Relaxed surfaces of Ba2Pd3PtIn2Tl2 (Pm)

Miller indices refer to the conventional cell with roughly a = 5.0 Å, b = 4.7 Å, c = 10.9 Å, beta = 94.2°. A slab's termination, or an adsorbate's site, needn't be the most stable one. Unless it was free, the lattice is the bulk crystal's, which may come from another functional.

A (100) slab (6 Ba, 6 In, 9 Pd, 3 Pt and 6 Tl atoms), relaxed in r2SCAN with the first 10 atoms held:
30
Lattice="4.7452 0 0 0 10.7589 0 0 0 28.7709" pbc="T T F"
Tl 2.373 1.489 12.85
Pd 2.373 9.477 13.043
In 0 8.095 13.164
Ba 2.373 5.343 13.253
Pd 0 2.824 13.523
Pt 2.373 2.909 15.243
Ba 0 0.314 15.5
Tl 2.373 8.273 15.593
Pd 0 6.83 15.718
In 0 4.103 15.921
Tl 2.373 1.09 7.703
Pd 2.373 9.171 8.317
Ba 2.373 5.029 8.416
In 0 7.885 8.353
Pd 0 2.39 8.556
Pt 2.373 2.514 10.177
Ba 0 0.003 10.569
Tl 2.373 7.879 10.741
Pd 0 6.412 10.785
In 0 3.694 10.935
Tl 2.373 1.79 17.81
In 0 8.425 18.038
Pd 2.373 9.799 18.028
Ba 2.373 5.611 18.213
Pd 0 3.11 18.494
Pt 2.373 3.223 20.195
Ba 0 0.631 20.373
Pd 0 7.054 20.356
Tl 2.373 8.46 20.614
In 0 4.411 20.915

A (001) slab (4 Ba, 4 In, 6 Pd, 2 Pt and 4 Tl atoms), relaxed in r2SCAN with the first 6 atoms held:
20
Lattice="4.9577 0 0 0 9.4904 0 0 0 26.542" pbc="T T F"
Pd 4.939 0 12.148
Pd 4.939 4.745 12.148
Ba 2.395 2.373 13.495
Ba 2.395 7.118 13.495
In 0.032 0 14.882
In 0.032 4.745 14.882
Ba 4.947 0 8.231
Pd 2.448 2.225 9.453
Pd 2.448 7.265 9.453
In 2.463 4.745 10.585
Tl 4.923 2.463 10.656
Tl 4.923 7.028 10.656
In 2.46 0 10.893
Pd 2.572 0 16.048
Pt 4.201 2.402 16.051
Pd 2.47 4.745 16.066
Pt 4.201 7.088 16.051
Tl 1.724 2.228 17.404
Tl 1.724 7.262 17.404
Ba 4.442 4.745 18.358

A (101) slab (6 Ba, 6 In, 9 Pd, 3 Pt and 6 Tl atoms), relaxed in r2SCAN with the first 12 atoms held:
30
Lattice="4.7452 0 0 0 12.0954 0 0 0 28.7137" pbc="T T F"
Ba 0 0.033 12.008
Ba 2.373 5.981 12.303
Tl 2.373 9.611 13.238
Tl 2.373 2.3 13.512
Pd 0 3.793 13.579
Pd 0 8.346 13.943
Pd 2.373 11.946 14.822
Pt 2.373 4.574 15.114
In 0 5.941 15.244
In 0 10.734 15.498
Ba 0 2.311 16.411
Ba 2.373 8.26 16.706
Ba 2.373 3.853 8.209
Tl 2.373 12.008 8.849
Tl 2.373 7.471 8.892
Pd 0 1.465 9.155
Pd 0 6.048 9.753
Pd 2.373 9.77 10.458
Pt 2.373 2.162 10.646
In 0 3.551 10.888
In 0 8.546 11.029
Tl 2.373 11.843 17.728
Tl 2.373 4.62 17.895
Pd 0 6.139 17.986
Pd 0 10.577 18.263
Pd 2.373 2.172 19.213
Pt 2.373 6.881 19.536
In 0 0.864 19.728
In 0 8.299 19.709
Ba 0 4.595 20.58

A (11-2) slab (8 Ba, 8 In, 12 Pd, 4 Pt and 8 Tl atoms), relaxed in r2SCAN with the first 20 atoms held:
40
Lattice="6.8626 0 0 -0.1342 12.5246 0 0 0 26.1505" pbc="T T F"
Pd 3.687 4.721 10.84
In 3.905 11.257 10.994
Pt 1.861 0.339 11.43
Ba 0.301 3.494 11.626
In 2.077 6.806 11.623
Tl 5.477 6.755 11.618
Ba 0.39 10.026 11.639
Pd 5.839 0.598 11.884
Tl 3.659 2.325 12.246
Pd 3.868 8.893 12.37
Pd 0.406 6.483 13.78
In 0.758 0.495 13.934
Pt 5.443 2.101 14.37
Ba 3.883 5.257 14.566
Tl 2.196 8.518 14.558
In 5.659 8.569 14.563
Ba 3.972 11.789 14.579
Pd 2.558 2.36 14.825
Tl 0.378 4.087 15.186
Pd 0.587 10.656 15.31
In 0.155 9.741 8.094
Pd 0.143 3.1 8.484
Pt 4.819 11.22 8.505
Tl 1.915 5.201 8.558
Ba 3.61 1.829 8.689
Ba 3.634 8.359 8.661
In 5.482 5.24 8.802
Pd 2.144 11.36 8.935
Tl 0.091 0.486 9.204
Pd 0.325 7.356 9.419
Pd 4.055 8.017 16.74
In 4.415 2.32 16.933
Pt 2.226 3.897 17.225
In 2.431 10.14 17.393
Ba 0.703 6.914 17.492
Ba 0.914 0.949 17.572
Tl 5.759 10.119 17.58
Pd 4.042 12.274 17.715
Pd 6.408 3.972 17.795
Tl 4.194 5.58 18.203

A (10-1) slab (6 Ba, 6 In, 9 Pd, 3 Pt and 6 Tl atoms), relaxed in r2SCAN with the first 13 atoms held:
30
Lattice="4.7452 0 0 0 11.5916 0 0 0 30.3655" pbc="T T F"
Tl 2.373 0.365 12.494
Pd 0 5.833 12.774
Tl 2.373 7.19 13.277
Pd 0 1.285 13.673
Ba 0 9.762 14.388
Ba 2.373 3.677 14.505
Pt 2.373 0.627 15.264
In 0 6.204 15.599
Pd 2.373 7.505 16.08
In 0 1.417 16.387
Tl 2.373 10.093 17.089
Pd 0 3.97 17.368
Tl 2.373 5.327 17.871
Tl 2.373 2.613 7.704
Pd 0 3.014 9.053
Ba 0 -0.001 9.93
Ba 2.373 5.548 10.061
Pt 2.373 2.429 10.534
In 0 8.094 11.11
Pd 2.373 9.381 11.475
In 0 3.247 11.75
Pd 0 10.998 18.263
Ba 2.373 1.837 19.109
Ba 0 7.952 19.253
Pt 2.373 10.467 19.859
In 0 4.442 20.129
Pd 2.373 5.562 20.598
In 0 11.249 20.999
Pd 0 2.251 21.632
Tl 2.373 3.392 22.535

A (103) slab (8 Ba, 8 In, 12 Pd, 4 Pt and 8 Tl atoms), relaxed in r2SCAN with the first 20 atoms held:
40
Lattice="4.7452 0 0 0 18.8377 0 0 0 25.7537" pbc="T T F"
Tl 2.373 4.992 10.727
Pd 0 14.773 10.921
Pd 2.373 7.796 11.036
Ba 0 10.714 11.29
In 0 17.45 11.389
Ba 2.373 1.345 11.597
Tl 2.373 13.421 11.56
Pd 0 4.203 11.941
Pt 2.373 16.181 11.913
In 0 7.04 12.2
Tl 2.373 9.065 13.554
Pd 0 0.008 13.748
Pd 2.373 11.868 13.863
Ba 0 14.787 14.117
In 0 2.685 14.216
Ba 2.373 5.418 14.424
Tl 2.373 17.494 14.387
Pt 2.373 1.416 14.74
Pd 0 8.275 14.768
In 0 11.113 15.027
Tl 2.373 1.08 7.923
Pd 2.373 3.859 8.269
Pd 0 10.646 8.274
Ba 0 6.669 8.514
Tl 2.373 9.334 8.616
In 0 13.315 8.611
Ba 2.373 16.194 8.825
Pt 2.373 12.069 9.074
Pd 0 0.31 9.29
In 0 3.071 9.28
Tl 2.373 13.059 16.491
Pd 2.373 15.869 16.633
Pd 0 3.989 16.659
Ba 0 18.764 16.895
In 0 6.669 17.013
Ba 2.373 9.386 17.234
Tl 2.373 2.706 17.32
Pt 2.373 5.496 17.367
Pd 0 12.202 17.459
In 0 14.984 17.713

A (013) slab (8 Ba, 8 In, 12 Pd, 4 Pt and 8 Tl atoms), relaxed in r2SCAN with the first 20 atoms held:
40
Lattice="4.9577 0 0 -0.6017 17.8338 0 0 0 25.832" pbc="T T F"
In 2.46 5.478 10.82
Pt 4.246 14.348 10.758
Pd 2.417 2.749 11.142
In 0.032 11.759 11.266
Ba -0.601 17.812 11.409
Ba 2.395 9.03 11.588
Tl 1.777 15.122 11.783
Pd -0.019 6.325 11.942
Tl -0.063 3.559 12.216
Pd 2.523 12.448 12.178
Pt 4.246 10.561 13.616
In 2.46 1.69 13.678
Pd 1.815 16.795 14
In 0.032 7.972 14.124
Ba 4.357 14.024 14.267
Ba 2.395 5.242 14.446
Tl 1.777 11.334 14.641
Pd -0.019 2.537 14.8
Pd 2.523 8.66 15.036
Tl 4.293 17.605 15.074
In 2.494 9.23 8.068
Pt 4.929 0.269 8.374
Pd 2.454 6.522 8.409
In 0.031 15.529 8.389
Ba -0.017 3.733 8.586
Ba 2.395 12.797 8.723
Tl 2.44 1.13 8.85
Pd 0.017 10.108 9.101
Tl -0.025 7.33 9.199
Pd 2.48 16.176 9.27
Pt 4.264 6.854 16.484
In 1.83 15.771 16.651
Pd 1.781 13.075 16.759
In 0.01 4.233 16.948
Ba 4.383 10.222 17.068
Ba 2.442 1.515 17.287
Pd 4.31 16.504 17.51
Pd 2.486 4.912 17.583
Tl 1.763 7.561 17.619
Tl 4.261 13.793 17.953

A (102) slab (6 Ba, 6 In, 9 Pd, 3 Pt and 6 Tl atoms), relaxed in r2SCAN with the first 12 atoms held:
30
Lattice="4.7452 0 0 0 15.0333 0 0 0 26.1537" pbc="T T F"
Pt 2.373 13.376 11.169
Tl 2.373 6.077 11.443
Ba 2.373 2.332 11.611
Pd 2.373 8.773 12.273
Pd 0 5.074 12.486
Ba 0 11.592 13.071
In 0 7.813 13.274
Pd 0 0.614 13.473
Tl 2.373 14.2 13.845
In 0 3.156 14.435
Pt 2.373 1.811 14.711
Tl 2.373 9.546 14.985
Tl 2.373 2.742 7.938
Ba 2.373 14.072 8.278
Pd 2.373 5.378 8.827
Pd 0 1.651 9.11
In 0 4.399 9.647
Ba 0 8.115 9.575
Pd 0 12.148 9.941
Tl 2.373 10.724 10.15
In 0 14.677 10.935
Ba 2.373 5.756 15.055
Pd 2.373 12.236 15.778
Pd 0 8.525 15.903
Ba 0 15.021 16.579
In 0 11.183 16.654
Pd 0 3.971 17.066
Tl 2.373 2.585 17.508
In 0 6.604 17.783
Pt 2.373 5.312 17.942
